Relaxed structures from a DFT study of these cases:
- a C vacancy with 3 N in place of 3 Si beside it near the interface of SiO2 on the polar faces of 4H-SiC
- a C vacancy near the interface of SiO2 on the polar faces of 4H-SiC

They can include metastable forms and reference structures, such as a clean host or a free molecule. Learned potentials proposed many of the starting structures, and made any amorphous part.

A periodic cell (C90H8N3O63Si117, charge +4, net moment 1 μB), relaxed in HSE06:
281
Lattice="11.0972 0 0 -0.4268 11.089 0 -0.8096 0.6209 25.9901" pbc="T T T"
C 4.046 4.626 0.533
C 4.924 1.625 0.675
C 6.141 6.858 0.735
C 3.154 7.62 0.653
C 8.258 9.028 0.728
C 10.836 0.112 0.796
C 7.951 1.044 0.763
C 1.873 2.376 0.797
C 9.999 3.047 0.827
C 7.018 3.888 0.816
C 0.957 5.298 0.754
C 9.174 6.067 0.837
C 0.168 8.287 0.842
C 5.293 9.81 0.814
C 2.303 10.557 0.792
Si 3.617 2.891 1.24
Si 2.74 5.848 1.182
Si 5.719 5.126 1.308
Si 4.861 8.078 1.347
Si 7.023 10.322 1.281
Si 1.442 0.655 1.399
Si 6.581 2.172 1.367
Si 0.591 3.575 1.405
Si 8.725 4.318 1.408
Si 7.838 7.319 1.365
Si 1.882 8.814 1.359
Si 9.965 9.498 1.393
Si 4.02 11.037 1.374
Si 9.622 1.36 1.519
Si -0.237 6.581 1.462
C 3.605 2.891 3.195
C 5.712 5.106 3.233
C 2.74 5.838 3.163
C 7.02 10.306 3.22
C 1.45 0.66 3.296
C 6.579 2.148 3.274
C 0.603 3.601 3.304
C 8.72 4.356 3.299
C -0.232 6.565 3.329
C 7.859 7.314 3.27
C 4.864 8.064 3.253
C 1.89 8.797 3.266
C 9.983 9.516 3.293
C 4.02 11.028 3.274
C 9.586 1.381 3.371
Si 5.293 3.385 3.845
Si 2.325 4.122 3.824
Si 4.436 6.334 3.843
Si 6.577 8.57 3.849
Si 6.16 0.42 3.857
Si 3.165 1.171 3.852
Si 0.194 1.886 3.94
Si 8.288 2.631 3.894
Si 10.429 4.839 3.908
Si 7.419 5.59 3.871
Si 1.487 7.064 3.869
Si 9.566 7.797 3.9
Si 3.591 9.294 3.868
Si 0.602 10.016 3.893
Si 8.708 10.743 3.914
C 6.155 0.412 5.776
C 3.162 1.163 5.785
C 0.183 1.882 5.842
C 8.288 2.631 5.802
C 5.291 3.374 5.786
C 2.321 4.122 5.767
C 10.424 4.84 5.806
C 7.42 5.589 5.791
C 4.447 6.334 5.783
C 1.487 7.061 5.791
C 9.569 7.797 5.798
C 6.574 8.568 5.778
C 3.591 9.285 5.788
C 0.605 10.015 5.808
C 8.701 10.747 5.819
Si 6.582 2.134 6.327
Si 3.577 2.888 6.345
Si 4.017 11.005 6.332
Si 1.463 0.645 6.419
Si 9.557 1.383 6.398
Si 0.617 3.619 6.389
Si 8.71 4.362 6.389
Si 5.717 5.101 6.393
Si 2.757 5.834 6.401
Si -0.23 6.571 6.378
Si 7.85 7.326 6.372
Si 4.876 8.064 6.394
Si 1.891 8.788 6.408
Si 9.991 9.517 6.405
Si 6.995 10.278 6.416
C 1.47 0.641 8.343
C 9.543 1.389 8.308
C 6.569 2.122 8.294
C 0.632 3.62 8.283
C 8.709 4.353 8.295
C 5.715 5.08 8.344
C 2.763 5.814 8.343
C -0.221 6.576 8.268
C 7.84 7.334 8.263
C 4.875 8.071 8.319
C 1.904 8.791 8.323
C 9.985 9.524 8.303
C 4.017 11.008 8.29
C 3.566 2.865 8.36
C 6.977 10.301 8.374
Si 4.859 1.633 8.578
Si 9.15 6.126 8.833
Si 7.849 0.938 8.931
Si 10.026 3.11 8.856
Si 6.999 3.827 8.898
Si 4.017 4.57 8.938
Si 1.037 5.341 8.917
Si 6.155 6.832 8.91
Si 3.181 7.553 8.939
Si 0.182 8.297 8.909
Si 8.271 9.049 8.914
Si -0.69 11.244 8.91
Si 1.84 2.369 8.955
Si 5.26 9.797 8.977
Si 2.349 10.508 8.957
N 1.706 2.352 10.728
C 10.039 3.098 10.719
C 9.147 6.152 10.685
C 7.012 3.636 10.792
C 1.05 5.316 10.831
C 6.156 6.795 10.803
C 3.194 7.542 10.847
C 0.176 8.307 10.801
C 8.207 9.119 10.808
C -0.682 11.265 10.793
N 7.811 1.108 10.918
C 5.109 9.895 10.933
C 2.515 10.52 10.89
C 4.02 4.459 10.992
Si 8.767 4.375 11.11
Si 1.505 0.703 11.346
Si 0.613 3.586 11.421
Si 5.887 5.046 11.444
Si -0.265 6.569 11.414
Si 7.867 7.329 11.413
Si 1.893 8.799 11.435
Si 9.981 9.553 11.404
Si 9.624 1.459 11.485
Si 2.686 5.889 11.527
Si 4.886 8.05 11.51
Si 6.91 10.349 11.474
N 3.941 10.725 11.543
C 7.011 2.299 11.554
C 3.76 3.539 11.943
C 8.775 4.387 12.826
C 6.71 2.194 13.063
C 4.019 10.95 13.078
C 1.477 0.731 13.168
C 3.661 3.004 13.169
C 5.883 5.127 13.27
C -0.27 6.557 13.309
C 7.918 7.306 13.292
C 1.878 8.815 13.285
C 10.023 9.591 13.256
C 7.034 10.322 13.311
C 9.608 1.476 13.418
C 0.587 3.632 13.364
C 2.784 5.909 13.395
C 4.937 8.066 13.421
Si 3.181 1.117 13.739
Si 6.162 0.472 13.787
Si 5.515 3.44 13.84
Si 7.695 5.486 13.826
Si 0.633 10.084 13.843
Si 8.421 2.919 13.864
Si 10.221 4.828 13.857
Si 4.587 6.319 13.95
Si 1.404 7.134 13.942
Si 9.611 7.853 13.859
Si 8.746 10.802 13.937
Si 0.263 1.896 13.985
Si 6.682 8.557 13.978
Si 3.554 9.215 14.02
Si 2.147 4.323 14.07
C 8.757 4.425 15.15
O 5.958 0.641 15.379
O 3.049 1.077 15.367
H 1.236 7.19 15.386
O 5.514 3.54 15.458
O 4.848 6.102 15.535
O 9.566 7.985 15.471
O 0.739 10.289 15.459
O 8.753 10.554 15.546
O 0.543 1.715 15.608
O 7.029 8.611 15.58
O 3.335 8.954 15.62
O 1.935 4.48 15.658
Si 8.524 9.049 16.146
Si 1.656 0.598 16.154
H 8.74 4.439 16.236
Si 5.207 4.813 16.469
Si 6.182 0.797 17.013
O 2.507 6.724 17.016
Si 2.418 5.122 17.118
Si 3.085 8.245 17.104
O 7.456 1.765 17.219
H 10.469 1.876 17.16
O 3.874 4.455 17.283
O 6.301 5.171 17.568
O 6.01 10.401 17.613
O 1.804 0.423 17.733
O 4.876 1.5 17.664
O 8.834 8.991 17.686
O 4.538 8.191 17.762
O 9.998 1.506 17.907
O 2.037 9.071 17.997
Si 8.587 2.139 18.341
O 1.539 4.606 18.346
O 8.718 3.764 18.437
Si 5.617 9.107 18.535
O 8.967 6.476 18.633
Si 8.438 7.988 18.902
O 6.825 8.108 18.904
Si 1.509 10.323 18.897
Si 4.553 2.219 19.103
O 2.996 2.61 19.243
Si 5.906 5.02 19.193
O 5.486 3.482 19.367
Si 8.722 5.066 19.421
H 4.85 5.95 19.581
O 0.088 10.082 19.605
O 8.137 1.442 19.725
Si 1.897 3.7 19.677
O 4.981 9.63 19.897
O 7.244 5.239 20.058
O 2.573 10.615 20.087
O 4.979 1.168 20.229
O 0.537 2.989 20.169
O 9.099 8.577 20.227
O 9.806 4.838 20.579
Si 4.11 10.765 20.621
Si -0.978 9.703 20.778
O 2.443 4.64 20.896
Si 8.655 1.154 21.235
Si -0.52 3.584 21.264
O 9.239 10.973 21.253
O 9.517 2.455 21.686
O 1.058 6.686 21.775
O -0.206 9.021 22.028
O 7.346 0.925 22.181
Si 1.642 5.231 22.188
O 4.538 10.666 22.174
O 0.391 4.205 22.469
Si 0.2 7.645 22.754
Si 5.626 11.514 23.046
O 9.977 6.81 23.239
O 2.511 5.464 23.536
O 5.204 1.536 23.833
O 1.14 7.936 24.05
O 8.82 4.478 24.159
O 9.733 2.034 24.348
O 4.147 3.695 24.273
O 3.929 8.192 24.307
O 6.673 8.235 24.331
O 6.163 10.646 24.292
O 2.61 1.598 24.411
O 5.062 5.992 24.351
O 2.386 10.13 24.379
O 8.708 10.369 24.379
O -0.012 11.254 24.372
Si 9.591 5.893 24.501
Si 3.671 5.163 24.62
Si 4.081 2.19 24.758
Si 5.306 7.513 24.845
Si 2.43 8.569 24.778
Si 7.305 9.67 24.848
Si 1.488 11.33 24.928
Si 9.617 11.632 24.909
Si 8.78 3.128 25.076
O -0.105 5.662 25.338
O 7.427 2.149 25.384
O 8.568 6.783 25.404
H 0.979 3.005 25.692
H 6.235 4.498 25.71
H -0.662 8.857 25.737
H 4.454 10.44 25.71

A periodic cell (C90H8N3O63Si117, charge +3), relaxed in HSE06:
281
Lattice="11.0972 0 0 -0.4268 11.089 0 -0.8096 0.6209 25.9901" pbc="T T T"
C 4.049 4.655 0.527
C 4.928 1.653 0.674
C 6.143 6.889 0.734
C 3.157 7.651 0.654
C 8.262 9.059 0.732
C 10.841 0.14 0.799
C 7.953 1.073 0.763
C 1.876 2.406 0.794
C 10.001 3.076 0.825
C 7.021 3.916 0.816
C 0.959 5.326 0.753
C 9.176 6.095 0.834
C 0.171 8.316 0.842
C 5.295 9.841 0.816
C 2.306 10.587 0.792
Si 3.62 2.92 1.242
Si 2.743 5.877 1.185
Si 5.722 5.156 1.31
Si 7.024 10.353 1.289
Si 1.447 0.686 1.403
Si 6.584 2.2 1.372
Si 0.594 3.604 1.407
Si 8.728 4.346 1.411
Si 7.841 7.348 1.367
Si 4.863 8.109 1.352
Si 1.885 8.845 1.363
Si 9.969 9.527 1.399
Si 4.022 11.068 1.38
Si 9.624 1.389 1.522
Si -0.236 6.609 1.461
C 3.609 2.923 3.191
C 5.716 5.14 3.227
C 2.743 5.87 3.158
C 7.02 10.338 3.223
C 1.456 0.694 3.297
C 6.581 2.176 3.273
C 0.607 3.633 3.298
C 8.725 4.385 3.295
C -0.232 6.594 3.324
C 7.863 7.346 3.265
C 4.866 8.099 3.252
C 1.892 8.832 3.266
C 9.986 9.549 3.294
C 4.02 11.061 3.276
C 9.589 1.412 3.368
Si 5.297 3.418 3.847
Si 2.329 4.153 3.828
Si 4.44 6.369 3.845
Si 6.157 0.45 3.869
Si 3.17 1.207 3.864
Si 0.197 1.92 3.941
Si 8.289 2.66 3.897
Si 10.434 4.867 3.913
Si 7.427 5.622 3.869
Si 1.486 7.097 3.866
Si 9.57 7.829 3.902
Si 6.58 8.6 3.852
Si 3.592 9.33 3.877
Si 0.604 10.052 3.898
Si 8.709 10.775 3.919
C 6.146 0.439 5.786
C 3.167 1.206 5.798
C 0.183 1.92 5.832
C 8.287 2.659 5.794
C 5.3 3.412 5.769
C 2.328 4.158 5.762
C 10.432 4.866 5.809
C 7.434 5.622 5.777
C 4.45 6.373 5.775
C 1.482 7.098 5.773
C 9.574 7.831 5.794
C 6.577 8.598 5.772
C 3.589 9.324 5.795
C 0.606 10.059 5.809
C 8.7 10.78 5.817
Si 6.579 2.166 6.334
Si 1.46 0.697 6.422
Si 9.558 1.417 6.402
Si 3.596 2.937 6.359
Si 0.63 3.646 6.401
Si 8.713 4.386 6.392
Si 5.731 5.139 6.383
Si 2.753 5.877 6.394
Si -0.229 6.6 6.379
Si 7.857 7.357 6.371
Si 4.88 8.102 6.397
Si 1.884 8.82 6.401
Si 9.992 9.554 6.409
Si 6.995 10.305 6.425
Si 4.009 11.041 6.369
C 1.458 0.708 8.342
C 9.542 1.42 8.289
C 6.564 2.142 8.262
C 3.61 2.946 8.35
C 0.655 3.638 8.305
C 8.712 4.367 8.29
C 5.739 5.127 8.296
C 2.751 5.871 8.301
C -0.227 6.596 8.263
C 7.854 7.366 8.255
C 4.879 8.115 8.323
C 1.885 8.818 8.304
C 9.989 9.562 8.303
C 6.978 10.326 8.359
C 3.976 11.043 8.37
Si 4.865 1.682 8.619
Si 9.147 6.137 8.834
Si 10.037 3.126 8.865
Si 6.985 3.839 8.884
Si 4.042 4.688 8.947
Si 1.044 5.369 8.917
Si 6.168 6.865 8.899
Si 3.176 7.598 8.926
Si 0.168 8.313 8.909
Si 8.274 9.078 8.914
Si -0.704 11.292 8.913
Si 7.845 0.969 8.966
Si 1.926 2.421 8.961
Si 5.272 9.839 8.982
Si 2.251 10.527 8.955
C 10.069 3.113 10.723
N 4.076 4.834 10.718
C 9.142 6.137 10.682
N 2.078 10.462 10.718
C 6.974 3.653 10.772
C 1.074 5.344 10.823
C 6.179 6.819 10.784
C 3.178 7.617 10.828
C 0.155 8.292 10.801
C 8.242 9.11 10.809
C -0.721 11.308 10.801
C 7.78 1.132 10.922
C 2 2.438 10.96
C 5.192 9.863 10.984
Si 8.727 4.358 11.095
Si 5.743 5.049 11.326
Si 1.43 0.594 11.387
Si 2.789 5.858 11.414
Si -0.269 6.558 11.406
Si 7.871 7.322 11.403
Si 1.855 8.819 11.393
Si 9.986 9.555 11.406
Si 9.575 1.477 11.492
N 6.842 2.235 11.476
Si 0.573 3.661 11.498
Si 4.893 8.01 11.512
Si 7.026 10.389 11.493
C 3.127 2.64 11.795
C 4.421 10.701 11.821
C 8.745 4.353 12.811
C 6.675 2.196 13.024
C 1.467 0.607 13.207
C 3.478 2.858 13.155
C 5.78 5.059 13.168
C 4.088 10.883 13.183
C 2.798 5.826 13.308
C -0.286 6.521 13.302
C 7.891 7.26 13.287
C 1.888 8.794 13.259
C 10.01 9.543 13.263
C 7.05 10.278 13.343
C 0.531 3.62 13.408
C 4.937 8.009 13.421
C 9.599 1.455 13.45
Si 5.33 3.361 13.689
Si 6.267 0.49 13.839
Si 3.161 1.031 13.796
Si 8.362 2.892 13.847
Si 7.61 5.423 13.767
Si 10.166 4.799 13.869
Si 4.556 6.244 13.902
Si 1.428 7.054 13.865
Si 9.591 7.8 13.854
Si 0.608 10 13.883
Si 0.251 1.856 13.993
Si 2.179 4.208 14.016
Si 6.681 8.513 13.99
Si 3.564 9.113 14.039
Si 8.758 10.775 13.952
C 8.657 4.398 15.129
O 5.361 3.468 15.328
H 1.328 7.13 15.315
O 6.048 0.671 15.416
O 3.059 0.916 15.418
O 4.834 6.044 15.495
O 9.558 7.94 15.471
O 0.697 10.193 15.506
O 0.57 1.655 15.615
O 1.968 4.464 15.614
O 7.026 8.573 15.598
O 3.325 8.902 15.635
O 8.763 10.519 15.564
Si 8.528 9.011 16.146
Si 1.635 0.505 16.176
H 8.611 4.426 16.212
Si 5.173 4.716 16.382
Si 6.21 0.805 17.05
O 2.511 6.683 17.03
H 10.486 1.83 17.149
Si 2.419 5.074 17.076
Si 3.085 8.197 17.119
O 7.472 1.778 17.268
O 3.874 4.411 17.278
O 6.309 5.016 17.47
O 6.014 10.403 17.645
O 4.886 1.505 17.67
O 8.848 8.973 17.689
O 4.545 8.178 17.766
O 1.365 11.457 17.759
O 10.023 1.482 17.915
O 2.044 9.021 18.027
O 1.531 4.565 18.309
Si 8.629 2.139 18.358
O 8.784 3.76 18.444
Si 5.62 9.092 18.542
O 8.994 6.478 18.648
Si 8.445 7.984 18.908
O 6.832 8.095 18.904
Si 1.511 10.275 18.917
Si 4.535 2.205 19.11
Si 5.901 4.98 19.096
O 2.973 2.579 19.257
O 5.451 3.473 19.405
Si 8.729 5.064 19.418
H 4.867 5.958 19.421
O 0.087 10.048 19.623
O 8.17 1.455 19.745
Si 1.882 3.692 19.657
O 4.985 9.602 19.914
O 7.224 5.226 19.981
O 2.572 10.573 20.112
O 4.967 1.141 20.223
O 0.514 3.005 20.167
O 9.082 8.579 20.245
O 9.772 4.845 20.618
Si 4.112 10.74 20.63
Si -0.985 9.696 20.795
O 2.431 4.647 20.868
Si 8.669 1.159 21.256
Si -0.526 3.596 21.278
O 9.246 10.973 21.273
O 9.531 2.456 21.717
O 1.064 6.696 21.77
O -0.209 9.024 22.047
O 7.349 0.933 22.186
Si 1.651 5.238 22.173
O 4.549 10.661 22.183
O 0.402 4.215 22.471
Si 0.21 7.648 22.761
Si 5.626 11.527 23.051
O 9.984 6.817 23.236
O 2.529 5.471 23.515
O 5.197 1.554 23.822
O 1.155 7.94 24.051
O 8.821 4.498 24.155
O 4.166 3.719 24.276
O 5.065 6.024 24.345
O 3.933 8.225 24.308
O 6.676 8.266 24.331
O 6.165 10.675 24.304
O 2.615 1.624 24.41
O 9.735 2.059 24.355
O 2.376 10.152 24.373
O 8.71 10.398 24.381
O -0.01 11.284 24.372
Si 9.592 5.911 24.504
Si 3.68 5.186 24.617
Si 4.087 2.215 24.761
Si 5.309 7.544 24.848
Si 2.434 8.595 24.783
Si 7.309 9.698 24.857
Si 1.49 11.358 24.931
Si 9.62 11.659 24.917
Si 8.779 3.153 25.081
O -0.102 5.686 25.336
O 7.424 2.178 25.382
O 8.567 6.805 25.398
H 0.981 3.033 25.69
H 6.239 4.523 25.71
H -0.659 8.889 25.737
H 4.455 10.473 25.712

A periodic cell (C90H8N3O63Si117, charge +3, net moment 2 μB), relaxed in HSE06:
281
Lattice="11.0972 0 0 -0.4268 11.089 0 -0.8096 0.6209 25.9901" pbc="T T T"
C 4.039 4.644 0.527
C 4.918 1.64 0.671
C 6.134 6.876 0.735
C 3.147 7.638 0.654
C 8.252 9.046 0.731
C 10.83 0.128 0.797
C 7.943 1.061 0.76
C 1.865 2.393 0.792
C 9.991 3.064 0.824
C 7.01 3.904 0.815
C 0.95 5.315 0.752
C 9.166 6.083 0.833
C 0.161 8.303 0.842
C 5.286 9.827 0.814
C 2.297 10.574 0.791
Si 3.61 2.907 1.239
Si 2.734 5.865 1.184
Si 5.712 5.144 1.309
Si 7.015 10.34 1.286
Si 1.436 0.673 1.4
Si 6.574 2.187 1.369
Si 0.583 3.592 1.404
Si 8.716 4.335 1.409
Si 7.831 7.335 1.368
Si 4.854 8.095 1.351
Si 1.875 8.831 1.363
Si 9.958 9.515 1.397
Si 4.013 11.054 1.376
Si 9.614 1.377 1.519
Si -0.246 6.598 1.462
C 3.597 2.908 3.189
C 5.704 5.126 3.228
C 2.732 5.856 3.159
C 7.01 10.323 3.221
C 1.443 0.679 3.293
C 6.57 2.162 3.27
C 0.595 3.62 3.296
C 8.71 4.372 3.296
C -0.243 6.582 3.326
C 7.851 7.331 3.268
C 4.855 8.082 3.253
C 1.881 8.815 3.267
C 9.974 9.534 3.293
C 4.01 11.044 3.272
C 9.577 1.398 3.365
Si 5.287 3.403 3.843
Si 2.316 4.139 3.823
Si 4.428 6.352 3.847
Si 6.147 0.435 3.866
Si 3.158 1.189 3.857
Si 0.185 1.906 3.937
Si 8.278 2.646 3.896
Si 10.419 4.855 3.911
Si 7.411 5.606 3.875
Si 1.476 7.08 3.869
Si 9.557 7.815 3.904
Si 6.569 8.586 3.853
Si 3.582 9.313 3.875
Si 0.593 10.037 3.897
Si 8.698 10.761 3.917
C 6.136 0.423 5.783
C 3.155 1.183 5.787
C 0.171 1.907 5.826
C 8.274 2.645 5.794
C 5.288 3.394 5.766
C 2.314 4.141 5.758
C 10.412 4.855 5.804
C 7.41 5.604 5.791
C 4.437 6.354 5.784
C 1.472 7.077 5.783
C 9.558 7.817 5.797
C 6.565 8.583 5.773
C 3.579 9.304 5.793
C 0.595 10.042 5.809
C 8.689 10.766 5.815
Si 6.569 2.149 6.333
Si 3.581 2.913 6.339
Si 1.448 0.683 6.419
Si 9.547 1.403 6.401
Si 0.61 3.637 6.392
Si 8.697 4.371 6.396
Si 5.706 5.114 6.395
Si 2.743 5.852 6.401
Si -0.245 6.586 6.38
Si 7.84 7.342 6.378
Si 4.869 8.085 6.399
Si 1.874 8.803 6.403
Si 9.98 9.541 6.411
Si 6.986 10.291 6.425
Si 3.999 11.021 6.36
C 1.449 0.7 8.333
C 9.532 1.409 8.286
C 6.553 2.124 8.267
C 3.592 2.901 8.311
C 0.632 3.639 8.281
C 8.692 4.354 8.296
C 5.7 5.092 8.343
C 2.745 5.836 8.333
C -0.244 6.587 8.263
C 7.83 7.346 8.264
C 4.869 8.093 8.325
C 1.878 8.798 8.305
C 9.977 9.551 8.303
C 6.97 10.311 8.357
C 3.97 11.015 8.357
Si 4.854 1.648 8.597
Si 9.131 6.125 8.838
Si 10.026 3.115 8.863
Si 6.976 3.814 8.903
Si 3.995 4.596 8.942
Si 1.017 5.36 8.921
Si 6.144 6.838 8.909
Si 3.169 7.576 8.93
Si 0.157 8.305 8.91
Si 8.264 9.064 8.917
Si 2.243 10.516 8.95
Si 10.39 11.286 8.915
Si 7.84 0.953 8.972
Si 1.899 2.43 8.955
Si 5.269 9.819 8.983
C 10.072 3.111 10.718
C 9.128 6.134 10.684
N 2.095 10.461 10.705
C 6.972 3.62 10.796
C 1.038 5.355 10.825
C 6.125 6.751 10.795
C 3.183 7.572 10.828
C 0.155 8.296 10.798
C 8.238 9.095 10.811
C -0.688 11.325 10.795
C 7.788 1.121 10.929
C 2.069 2.515 10.88
N 3.904 4.483 10.902
C 5.202 9.835 10.977
Si 8.739 4.352 11.105
Si 1.5 0.688 11.348
Si 5.767 4.979 11.399
Si -0.287 6.57 11.412
Si 7.853 7.303 11.412
Si 1.856 8.827 11.386
Si 10.001 9.574 11.402
Si 9.593 1.474 11.489
N 6.856 2.223 11.5
Si 0.607 3.645 11.475
Si 2.707 5.862 11.475
Si 4.885 7.996 11.526
Si 7.03 10.381 11.497
C 3.286 3.186 11.584
C 4.447 10.697 11.809
C 8.763 4.367 12.818
C 6.695 2.21 13.052
C 3.558 2.97 13.105
C 1.5 0.665 13.168
C 5.814 5.083 13.215
C 1.901 8.819 13.244
C 4.098 10.92 13.156
C 2.795 5.87 13.335
C -0.278 6.543 13.303
C 7.902 7.277 13.291
C 10.033 9.572 13.258
C 7.062 10.292 13.345
C 9.619 1.472 13.444
C 0.566 3.641 13.391
C 4.945 8.031 13.427
Si 3.194 1.168 13.715
Si 5.341 3.39 13.731
Si 6.273 0.504 13.841
Si 7.645 5.442 13.79
Si 0.645 10.056 13.849
Si 8.386 2.903 13.855
Si 10.2 4.809 13.863
Si 4.566 6.273 13.921
Si 1.426 7.095 13.879
Si 9.607 7.829 13.85
Si 8.776 10.796 13.949
Si 0.278 1.884 13.972
Si 2.235 4.215 14.003
Si 6.691 8.532 13.993
Si 3.571 9.156 14.031
C 8.699 4.41 15.135
H 1.308 7.183 15.327
O 6.051 0.666 15.419
O 3.084 1.026 15.352
O 5.413 3.489 15.37
O 4.84 6.064 15.511
O 9.567 7.962 15.466
O 0.758 10.246 15.469
O 0.58 1.683 15.598
O 2.001 4.467 15.606
O 7.035 8.589 15.6
O 3.335 8.924 15.625
O 8.776 10.537 15.561
Si 1.691 0.564 16.133
Si 8.538 9.031 16.144
H 8.662 4.439 16.22
Si 5.193 4.742 16.407
Si 6.218 0.814 17.049
O 2.517 6.698 17.017
H 10.486 1.807 17.127
Si 2.433 5.086 17.068
Si 3.09 8.213 17.108
O 7.483 1.786 17.262
O 3.891 4.436 17.296
O 6.322 5.063 17.496
O 6.027 10.414 17.648
O 4.897 1.515 17.674
O 8.855 8.985 17.686
O 1.41 11.486 17.72
O 4.548 8.194 17.762
O 10.034 1.492 17.913
O 2.044 9.037 18.011
O 1.541 4.576 18.3
Si 8.638 2.146 18.353
O 8.784 3.768 18.448
Si 5.628 9.102 18.54
O 8.999 6.485 18.645
Si 8.453 7.993 18.902
O 6.84 8.104 18.903
Si 1.524 10.307 18.887
Si 4.55 2.22 19.111
Si 5.911 5.002 19.12
O 2.988 2.594 19.258
O 5.468 3.488 19.405
Si 8.737 5.073 19.42
H 4.876 5.971 19.463
Si 1.891 3.704 19.649
O 0.101 10.085 19.605
O 8.177 1.46 19.74
O 4.994 9.613 19.912
O 7.239 5.239 20.002
O 2.584 10.598 20.085
O 4.983 1.158 20.226
O 0.524 3.012 20.16
O 9.102 8.592 20.232
O 9.787 4.854 20.615
Si 4.12 10.755 20.619
Si -0.966 9.713 20.777
O 2.434 4.658 20.864
Si 8.675 1.163 21.251
Si -0.517 3.599 21.271
O 9.258 10.982 21.268
O 9.536 2.462 21.711
O 1.059 6.697 21.768
O -0.197 9.03 22.03
O 7.356 0.933 22.185
Si 1.651 5.242 22.169
O 4.548 10.668 22.176
O 0.408 4.214 22.469
Si 0.203 7.652 22.752
Si 5.628 11.527 23.044
O 9.976 6.822 23.235
O 2.527 5.477 23.513
O 5.199 1.551 23.822
O 1.142 7.938 24.05
O 8.817 4.492 24.154
O 4.149 3.709 24.273
O 5.062 6.01 24.349
O 3.924 8.208 24.308
O 6.666 8.255 24.331
O 6.16 10.667 24.297
O 2.61 1.61 24.407
O 9.727 2.049 24.353
O 2.374 10.142 24.375
O 8.704 10.385 24.381
O -0.017 11.273 24.371
Si 9.587 5.908 24.5
Si 3.672 5.178 24.616
Si 4.08 2.204 24.756
Si 5.301 7.531 24.848
Si 2.425 8.583 24.781
Si 7.3 9.688 24.854
Si 1.483 11.345 24.928
Si 9.612 11.647 24.914
Si 8.772 3.145 25.078
O -0.109 5.68 25.334
O 7.417 2.169 25.38
O 8.56 6.797 25.399
H 0.97 3.021 25.688
H 6.226 4.512 25.71
H -0.668 8.876 25.737
H 4.447 10.457 25.71
